Relaxed structures from a DFT study of P on Ge's site at the 30° Shockley partial in Ge (Fd-3m)

They can include metastable forms and reference structures, such as a clean host or a free molecule. Learned potentials proposed many of the starting structures, and made any amorphous part.

The defect in the dipole's cell (Ge575P, charge -1), relaxed in r2SCAN:
576
Lattice="21.4749 -19.7064 0.976 20.3655 19.7064 -0.8394 0 0 16.0607" pbc="T T T"
Ge 12.513 9.43 -0.342
Ge 28.774 10.242 -0.284
Ge 17.224 6.147 -0.166
Ge 26.495 6.959 -0.184
Ge 19.525 9.418 -0.153
Ge 26.472 9.409 -0.196
Ge 14.85 10.254 -0.227
Ge 14.871 12.729 -0.213
Ge 17.279 3.688 -0.095
Ge 24.245 3.683 -0.073
Ge 24.189 6.137 -0.132
Ge 19.546 6.959 -0.135
Ge 21.846 10.233 -0.147
Ge 21.853 12.692 -0.12
Ge 17.217 13.524 -0.134
Ge 24.169 13.511 -0.146
Ge 17.274 15.984 -0.062
Ge 24.207 15.968 -0.081
Ge 21.942 2.86 -0.049
Ge 19.618 16.81 -0.032
Ge 19.75 -0.416 0.087
Ge 15.2 0.405 0.072
Ge 22.051 0.404 0.065
Ge 12.936 -0.431 0.152
Ge 12.97 -2.903 0.285
Ge 26.881 -2.861 0.274
Ge 29.33 -6.941 0.426
Ge 10.748 -6.308 0.458
Ge 31.664 -6.078 0.525
Ge 10.741 -3.9 0.457
Ge 31.672 -3.581 0.471
Ge 8.411 -7.032 0.581
Ge 6.144 -2.898 0.698
Ge 34.04 -2.806 0.863
Ge 6.209 -0.411 0.871
Ge 3.956 0.428 0.966
Ge 41.297 -0.424 1.099
Ge 39.012 0.414 1.153
Ge 4.234 2.887 1.197
Ge 34.275 -0.352 1.287
Ge 6.603 3.688 1.278
Ge 6.649 6.157 1.366
Ge 34.562 3.757 1.487
Ge 34.581 6.196 1.536
Ge 8.997 6.944 1.578
Ge 11.347 10.277 1.637
Ge 32.25 3.006 1.718
Ge 13.712 6.14 1.744
Ge 29.945 7.028 1.698
Ge 29.937 9.46 1.707
Ge 9.601 -0.655 1.792
Ge 11.436 2.81 1.752
Ge 13.755 3.673 1.831
Ge 27.658 6.159 1.82
Ge 16.04 6.965 1.823
Ge 16.027 9.43 1.795
Ge 18.358 10.239 1.85
Ge 25.314 10.226 1.821
Ge 25.313 12.676 1.844
Ge 18.457 2.864 1.94
Ge 25.409 2.87 1.943
Ge 20.77 3.681 1.947
Ge 27.7 3.706 1.882
Ge 20.712 6.138 1.884
Ge 23.026 6.955 1.876
Ge 23.001 9.409 1.859
Ge 18.374 12.701 1.877
Ge 20.702 13.517 1.897
Ge 30.089 -0.385 2.036
Ge 20.754 15.976 1.967
Ge 23.078 16.805 1.951
Ge 16.289 -0.42 2.134
Ge 23.236 -0.417 2.078
Ge 11.751 0.382 2.132
Ge 18.588 0.409 2.093
Ge 25.526 0.414 2.052
Ge 18.767 -16.82 2.186
Ge 21.088 -15.988 2.166
Ge 21.137 -13.529 2.243
Ge 21.067 -3.691 2.211
Ge 16.422 -2.877 2.225
Ge 23.378 -2.871 2.218
Ge 16.521 -12.693 2.303
Ge 23.463 -12.709 2.26
Ge 16.523 -10.242 2.33
Ge 23.48 -10.247 2.294
Ge 18.834 -9.422 2.29
Ge 25.809 -9.431 2.343
Ge 18.811 -6.968 2.279
Ge 25.798 -6.966 2.323
Ge 14.172 -6.168 2.345
Ge 21.123 -6.148 2.268
Ge 14.129 -3.713 2.291
Ge 28.084 -3.675 2.323
Ge 32.251 0.644 2.332
Ge 28.126 -6.141 2.405
Ge 9.583 -3.013 2.431
Ge 30.404 -2.813 2.403
Ge 30.493 -10.275 2.509
Ge 11.894 -9.464 2.457
Ge 11.882 -7.025 2.479
Ge 32.843 -6.942 2.567
Ge 7.256 -6.222 2.61
Ge 7.277 -3.782 2.652
Ge 35.192 -6.153 2.769
Ge 35.239 -3.686 2.845
Ge 7.579 0.372 2.8
Ge 37.611 -2.892 2.935
Ge 2.845 -0.428 2.966
Ge 0.567 0.416 3.02
Ge 37.903 -0.434 3.156
Ge 35.643 0.395 3.223
Ge 7.801 2.822 3.269
Ge 35.699 2.878 3.439
Ge 10.175 6.082 3.622
Ge 33.429 7.007 3.565
Ge 10.172 3.584 3.684
Ge 31.105 3.881 3.701
Ge 31.091 6.288 3.703
Ge 12.51 6.942 3.724
Ge 12.514 9.427 3.676
Ge 28.784 10.244 3.744
Ge 26.5 6.97 3.835
Ge 26.475 9.42 3.821
Ge 14.853 10.242 3.793
Ge 14.875 12.711 3.813
Ge 14.95 2.856 3.885
Ge 28.872 2.893 3.88
Ge 17.271 3.684 3.925
Ge 24.248 3.686 3.946
Ge 17.216 6.146 3.853
Ge 24.195 6.141 3.885
Ge 19.541 6.958 3.883
Ge 19.523 9.418 3.863
Ge 21.845 10.235 3.87
Ge 21.857 12.695 3.896
Ge 17.216 13.519 3.888
Ge 24.178 13.513 3.87
Ge 24.224 15.972 3.932
Ge 28.916 0.422 4.023
Ge 21.946 2.863 3.967
Ge 17.273 15.98 3.967
Ge 19.611 16.807 3.991
Ge 19.787 -0.413 4.095
Ge 26.647 -0.409 4.096
Ge 15.078 0.403 4.123
Ge 22.081 0.409 4.079
Ge 22.225 -16.817 4.164
Ge 17.635 -15.984 4.217
Ge 24.563 -15.987 4.191
Ge 17.594 -3.697 4.233
Ge 24.561 -3.693 4.249
Ge 19.895 -2.87 4.207
Ge 12.77 -0.456 4.232
Ge 17.67 -13.527 4.289
Ge 24.62 -13.525 4.271
Ge 19.984 -12.704 4.261
Ge 26.96 -12.713 4.339
Ge 19.992 -10.245 4.294
Ge 15.366 -9.425 4.348
Ge 22.312 -9.426 4.298
Ge 15.345 -6.975 4.341
Ge 22.293 -6.968 4.285
Ge 17.649 -6.151 4.287
Ge 24.614 -6.152 4.315
Ge 12.972 -2.904 4.308
Ge 26.876 -2.859 4.292
Ge 13.067 -10.269 4.431
Ge 26.986 -10.243 4.365
Ge 29.335 -6.943 4.439
Ge 29.325 -9.427 4.487
Ge 10.7 -6.175 4.484
Ge 31.674 -6.086 4.535
Ge 10.684 -3.712 4.49
Ge 31.688 -3.592 4.474
Ge 8.405 -7.019 4.605
Ge 6.186 -2.931 4.708
Ge 6.401 -0.462 4.823
Ge 34.084 -2.85 4.854
Ge 4.098 0.405 4.939
Ge 32.324 0.636 4.904
Ge 41.256 -0.427 5.148
Ge 34.473 -0.416 5.203
Ge 38.982 0.414 5.214
Ge 4.255 2.875 5.203
Ge 6.616 3.679 5.274
Ge 6.656 6.15 5.371
Ge 34.59 3.77 5.471
Ge 34.591 6.206 5.545
Ge 32.295 2.982 5.602
Ge 9.001 6.941 5.588
Ge 29.943 9.449 5.742
Ge 11.345 10.277 5.653
Ge 11.404 2.793 5.783
Ge 13.7 6.128 5.766
Ge 27.662 6.154 5.836
Ge 16.031 6.958 5.845
Ge 29.955 7.013 5.751
Ge 16.023 9.426 5.819
Ge 25.312 10.223 5.841
Ge 30.286 -0.354 5.945
Ge 13.737 3.655 5.853
Ge 27.71 3.701 5.886
Ge 20.714 6.139 5.899
Ge 23.027 6.954 5.891
Ge 23 9.408 5.875
Ge 18.356 10.236 5.868
Ge 18.375 12.698 5.896
Ge 25.307 12.672 5.868
Ge 20.703 13.518 5.912
Ge 18.462 2.866 5.954
Ge 25.416 2.867 5.959
Ge 20.773 3.682 5.962
Ge 20.758 15.978 5.983
Ge 23.085 16.807 5.962
Ge 16.326 -0.421 6.104
Ge 23.229 -0.417 6.115
Ge 18.615 0.41 6.082
Ge 25.52 0.412 6.101
Ge 18.76 -16.818 6.207
Ge 21.082 -15.984 6.187
Ge 21.066 -3.69 6.228
Ge 16.427 -2.878 6.233
Ge 23.376 -2.871 6.236
Ge 21.134 -13.525 6.262
Ge 16.53 -12.687 6.312
Ge 23.46 -12.701 6.279
Ge 16.526 -10.238 6.345
Ge 23.482 -10.239 6.31
Ge 18.836 -9.42 6.307
Ge 18.811 -6.966 6.298
Ge 25.808 -6.956 6.337
Ge 21.123 -6.147 6.286
Ge 14.136 -3.716 6.313
Ge 28.11 -3.655 6.333
Ge 11.576 0.356 6.256
Ge 11.896 -9.467 6.443
Ge 25.812 -9.423 6.36
Ge 11.886 -7.03 6.442
Ge 14.178 -6.17 6.354
Ge 28.14 -6.127 6.415
Ge 30.445 -2.794 6.403
Ge 30.493 -10.278 6.523
Ge 32.837 -6.943 6.588
Ge 7.249 -6.23 6.641
Ge 9.55 -3.003 6.582
Ge 7.255 -3.792 6.707
Ge 35.188 -6.163 6.788
Ge 35.232 -3.701 6.873
Ge 2.895 -0.424 6.934
Ge 7.395 0.411 6.924
Ge 37.592 -2.888 6.956
Ge 0.606 0.415 7.007
Ge 37.797 -0.42 7.195
Ge 9.531 -0.65 7.257
Ge 35.521 0.442 7.262
Ge 7.765 2.846 7.303
Ge 35.668 2.908 7.46
Ge 10.166 6.088 7.643
Ge 33.429 7.009 7.575
Ge 10.154 3.593 7.707
Ge 31.181 3.685 7.702
Ge 31.142 6.145 7.703
Ge 12.504 6.946 7.742
Ge 12.511 9.431 7.692
Ge 26.474 9.406 7.837
Ge 28.78 10.231 7.765
Ge 14.849 10.251 7.815
Ge 14.869 12.725 7.839
Ge 14.964 2.854 7.897
Ge 28.887 2.885 7.88
Ge 17.278 3.689 7.939
Ge 17.222 6.148 7.868
Ge 24.192 6.136 7.901
Ge 19.545 6.96 7.898
Ge 26.499 6.957 7.85
Ge 19.524 9.419 7.881
Ge 21.844 10.235 7.886
Ge 21.851 12.693 7.914
Ge 17.214 13.525 7.903
Ge 24.168 13.512 7.888
Ge 29.104 0.439 7.985
Ge 21.946 2.859 7.983
Ge 24.25 3.681 7.959
Ge 17.269 15.987 7.983
Ge 24.205 15.969 7.953
Ge 19.613 16.811 8.006
Ge 19.756 -0.415 8.124
Ge 26.787 -0.402 8.073
Ge 15.198 0.405 8.105
Ge 22.059 0.404 8.106
Ge 22.232 -16.819 8.175
Ge 17.619 -15.984 8.235
Ge 24.571 -15.991 8.196
Ge 19.891 -2.871 8.224
Ge 12.935 -0.432 8.185
Ge 17.663 -13.527 8.306
Ge 24.624 -13.528 8.28
Ge 19.98 -12.704 8.279
Ge 26.964 -12.721 8.349
Ge 19.994 -10.245 8.31
Ge 22.314 -9.424 8.315
Ge 22.3 -6.964 8.299
Ge 17.64 -6.151 8.305
Ge 24.622 -6.146 8.328
Ge 17.588 -3.694 8.251
Ge 24.573 -3.685 8.259
Ge 12.97 -2.904 8.317
Ge 26.894 -2.857 8.3
Ge 13.05 -10.252 8.446
Ge 26.987 -10.249 8.378
Ge 15.36 -9.433 8.364
Ge 15.334 -6.982 8.359
Ge 29.324 -9.428 8.5
Ge 29.331 -6.943 8.454
Ge 10.748 -6.309 8.492
Ge 10.741 -3.901 8.489
Ge 31.682 -3.583 8.495
Ge 8.414 -7.04 8.622
Ge 31.663 -6.078 8.553
Ge 6.142 -2.896 8.732
Ge 34.064 -2.821 8.857
Ge 6.206 -0.41 8.905
Ge 3.951 0.428 9.002
Ge 41.276 -0.423 9.144
Ge 34.244 -0.365 9.173
Ge 38.982 0.409 9.212
Ge 4.232 2.887 9.23
Ge 6.602 3.689 9.31
Ge 6.648 6.157 9.397
Ge 34.544 3.759 9.504
Ge 34.579 6.194 9.557
Ge 8.996 6.946 9.609
Ge 32.287 2.856 9.715
Ge 29.981 6.959 9.735
Ge 29.954 9.409 9.742
Ge 11.344 10.283 9.67
Ge 9.601 -0.656 9.823
Ge 11.435 2.811 9.783
Ge 13.711 6.141 9.776
Ge 27.673 6.143 9.844
Ge 16.025 9.431 9.835
Ge 13.754 3.674 9.863
Ge 27.722 3.691 9.896
Ge 20.713 6.137 9.915
Ge 16.038 6.965 9.858
Ge 23.027 6.953 9.906
Ge 23.002 9.408 9.89
Ge 18.356 10.241 9.883
Ge 25.315 10.223 9.853
Ge 18.371 12.703 9.912
Ge 25.314 12.673 9.875
Ge 20.699 13.519 9.93
Ge 18.459 2.863 9.97
Ge 25.428 2.861 9.965
Ge 20.772 3.68 9.977
Ge 20.75 15.978 10.003
Ge 23.074 16.806 9.984
Ge 23.279 -0.416 10.105
Ge 30.233 -0.344 10.056
Ge 18.588 0.407 10.124
Ge 25.589 0.406 10.075
Ge 18.755 -16.822 10.218
Ge 21.08 -15.99 10.199
Ge 21.073 -3.689 10.241
Ge 23.387 -2.871 10.247
Ge 16.288 -0.422 10.165
Ge 11.749 0.383 10.164
Ge 21.133 -13.531 10.276
Ge 16.52 -12.697 10.332
Ge 23.46 -12.71 10.292
Ge 23.479 -10.247 10.325
Ge 18.834 -9.423 10.321
Ge 18.814 -6.968 10.309
Ge 21.127 -6.146 10.298
Ge 14.129 -3.717 10.322
Ge 28.099 -3.67 10.345
Ge 16.421 -2.879 10.256
Ge 16.523 -10.246 10.36
Ge 25.808 -9.43 10.373
Ge 25.801 -6.965 10.352
Ge 14.172 -6.173 10.377
Ge 28.129 -6.137 10.432
Ge 30.411 -2.79 10.42
Ge 30.492 -10.272 10.54
Ge 11.897 -9.474 10.489
Ge 11.882 -7.033 10.511
Ge 9.583 -3.013 10.463
Ge 32.44 0.556 10.534
Ge 32.836 -6.934 10.602
Ge 7.256 -6.222 10.642
Ge 7.278 -3.782 10.684
Ge 35.178 -6.125 10.811
Ge 7.58 0.374 10.829
Ge 35.21 -3.646 10.889
Ge 37.591 -2.877 10.974
Ge 2.836 -0.427 11.001
Ge 0.554 0.416 11.059
Ge 37.82 -0.415 11.219
Ge 35.524 0.417 11.2
Ge 7.801 2.824 11.299
Ge 35.669 2.886 11.46
Ge 33.426 6.983 11.594
Ge 10.172 3.586 11.715
Ge 31.143 3.737 11.71
Ge 10.175 6.084 11.653
Ge 12.512 9.432 11.707
Ge 31.118 6.177 11.752
Ge 12.51 6.945 11.755
Ge 26.48 9.41 11.848
Ge 28.79 10.229 11.763
Ge 14.847 10.255 11.827
Ge 14.864 12.731 11.848
Ge 14.95 2.855 11.915
Ge 28.87 2.883 11.91
Ge 17.217 6.143 11.883
Ge 24.201 6.136 11.911
Ge 19.541 6.957 11.912
Ge 26.509 6.958 11.858
Ge 19.523 9.417 11.893
Ge 21.845 10.234 11.899
Ge 21.858 12.694 11.925
Ge 17.209 13.526 11.92
Ge 24.178 13.513 11.899
Ge 29.001 0.429 12.022
Ge 21.954 2.86 11.994
Ge 17.272 3.681 11.955
Ge 24.258 3.68 11.968
Ge 17.26 15.987 11.998
Ge 24.225 15.972 11.961
Ge 19.601 16.809 12.023
Ge 19.797 -0.416 12.12
Ge 26.717 -0.408 12.134
Ge 22.096 0.405 12.098
Ge 22.218 -16.818 12.197
Ge 24.557 -15.988 12.222
Ge 19.896 -2.872 12.236
Ge 15.075 0.401 12.152
Ge 17.615 -15.991 12.251
Ge 17.66 -13.534 12.322
Ge 24.618 -13.526 12.302
Ge 19.977 -12.707 12.293
Ge 19.99 -10.248 12.325
Ge 22.311 -9.427 12.329
Ge 22.295 -6.967 12.316
Ge 17.648 -6.156 12.317
Ge 24.618 -6.15 12.344
Ge 17.594 -3.7 12.263
Ge 24.569 -3.691 12.278
Ge 12.972 -2.906 12.338
Ge 26.888 -2.86 12.316
Ge 12.768 -0.457 12.261
Ge 26.957 -12.714 12.37
Ge 26.983 -10.244 12.395
Ge 15.362 -9.438 12.379
Ge 15.343 -6.985 12.372
Ge 13.063 -10.288 12.464
Ge 29.321 -9.428 12.518
Ge 29.326 -6.945 12.469
Ge 10.7 -6.179 12.514
Ge 10.684 -3.715 12.52
Ge 31.649 -3.592 12.498
Ge 8.408 -7.029 12.63
Ge 31.657 -6.084 12.569
Ge 6.186 -2.928 12.736
Ge 33.995 -2.781 12.877
Ge 6.402 -0.46 12.851
Ge 4.101 0.407 12.966
Ge 41.231 -0.425 13.184
Ge 34.17 -0.291 13.18
Ge 4.255 2.877 13.232
Ge 38.948 0.416 13.254
Ge 6.616 3.68 13.304
Ge 6.657 6.151 13.401
Ge 34.56 3.717 13.525
Ge 34.565 6.167 13.58
Ge 9.002 6.944 13.619
Ge 32.254 2.896 13.73
Ge 11.345 10.284 13.684
Ge 11.404 2.793 13.812
Ge 13.7 6.128 13.795
Ge 29.958 6.996 13.762
Ge 16.024 9.425 13.843
Ge 29.944 9.436 13.761
Ge 13.737 3.655 13.882
Ge 27.708 3.695 13.918
Ge 20.716 6.137 13.926
Ge 27.662 6.149 13.866
Ge 16.032 6.957 13.872
Ge 23.029 6.952 13.916
Ge 23.002 9.406 13.902
Ge 18.357 10.236 13.896
Ge 25.314 10.22 13.865
Ge 18.376 12.698 13.921
Ge 25.308 12.67 13.894
Ge 20.705 13.517 13.94
Ge 18.464 2.863 13.981
Ge 25.414 2.865 13.989
Ge 20.775 3.68 13.988
Ge 20.759 15.977 14.007
Ge 23.086 16.807 13.989
Ge 16.326 -0.423 14.13
Ge 23.233 -0.42 14.137
Ge 30.235 -0.311 14.057
Ge 18.616 0.408 14.104
Ge 25.525 0.409 14.113
Ge 18.748 -16.818 14.24
Ge 21.074 -15.985 14.219
Ge 21.131 -13.526 14.292
Ge 16.509 -12.712 14.347
Ge 23.458 -12.701 14.309
Ge 23.482 -10.238 14.341
Ge 18.827 -9.431 14.338
Ge 18.806 -6.974 14.328
Ge 21.12 -6.152 14.316
Ge 14.135 -3.719 14.342
Ge 21.065 -3.694 14.258
Ge 16.426 -2.879 14.262
Ge 23.377 -2.875 14.263
Ge 11.577 0.356 14.285
Ge 16.515 -10.257 14.377
Ge 25.813 -9.419 14.39
Ge 25.809 -6.951 14.369
Ge 14.177 -6.174 14.383
Ge 28.142 -6.118 14.448
Ge 28.11 -3.641 14.366
Ge 30.444 -2.77 14.447
P 32.353 0.643 14.382
Ge 11.896 -9.474 14.472
Ge 11.886 -7.036 14.472
Ge 30.494 -10.274 14.553
Ge 32.834 -6.933 14.616
Ge 9.55 -3.003 14.611
Ge 7.249 -6.229 14.661
Ge 7.256 -3.791 14.731
Ge 35.172 -6.114 14.814
Ge 35.198 -3.629 14.892
Ge 37.581 -2.872 14.986
Ge 2.9 -0.424 14.958
Ge 0.614 0.416 15.025
Ge 7.398 0.412 14.952
Ge 37.75 -0.405 15.238
Ge 9.533 -0.65 15.285
Ge 35.434 0.423 15.286
Ge 7.766 2.847 15.332
Ge 35.664 2.882 15.51
Ge 33.423 7.004 15.612
Ge 10.155 3.593 15.736
Ge 10.168 6.088 15.672
Ge 31.13 3.754 15.756
Ge 31.114 6.197 15.755
Ge 12.505 6.945 15.77
Ge 14.965 2.854 15.926
Ge 28.858 2.895 15.936
Ge 28.996 0.44 16.042
Ge 26.71 -0.409 16.128
Ge 22.234 -16.818 16.202
Ge 24.572 -15.989 16.224
Ge 17.611 -15.989 16.273
Ge 17.658 -13.533 16.34
Ge 24.625 -13.527 16.309
Ge 19.975 -12.707 16.309
Ge 19.991 -10.249 16.34
Ge 22.311 -9.427 16.345
Ge 22.295 -6.968 16.33
Ge 17.638 -6.152 16.334
Ge 17.587 -3.695 16.28
Ge 24.563 -3.691 16.293
Ge 19.889 -2.872 16.253
Ge 26.966 -12.72 16.378
Ge 26.988 -10.247 16.408
Ge 15.358 -9.434 16.395
Ge 15.333 -6.982 16.389
Ge 24.617 -6.15 16.359
Ge 13.049 -10.255 16.478
Ge 29.324 -9.427 16.531
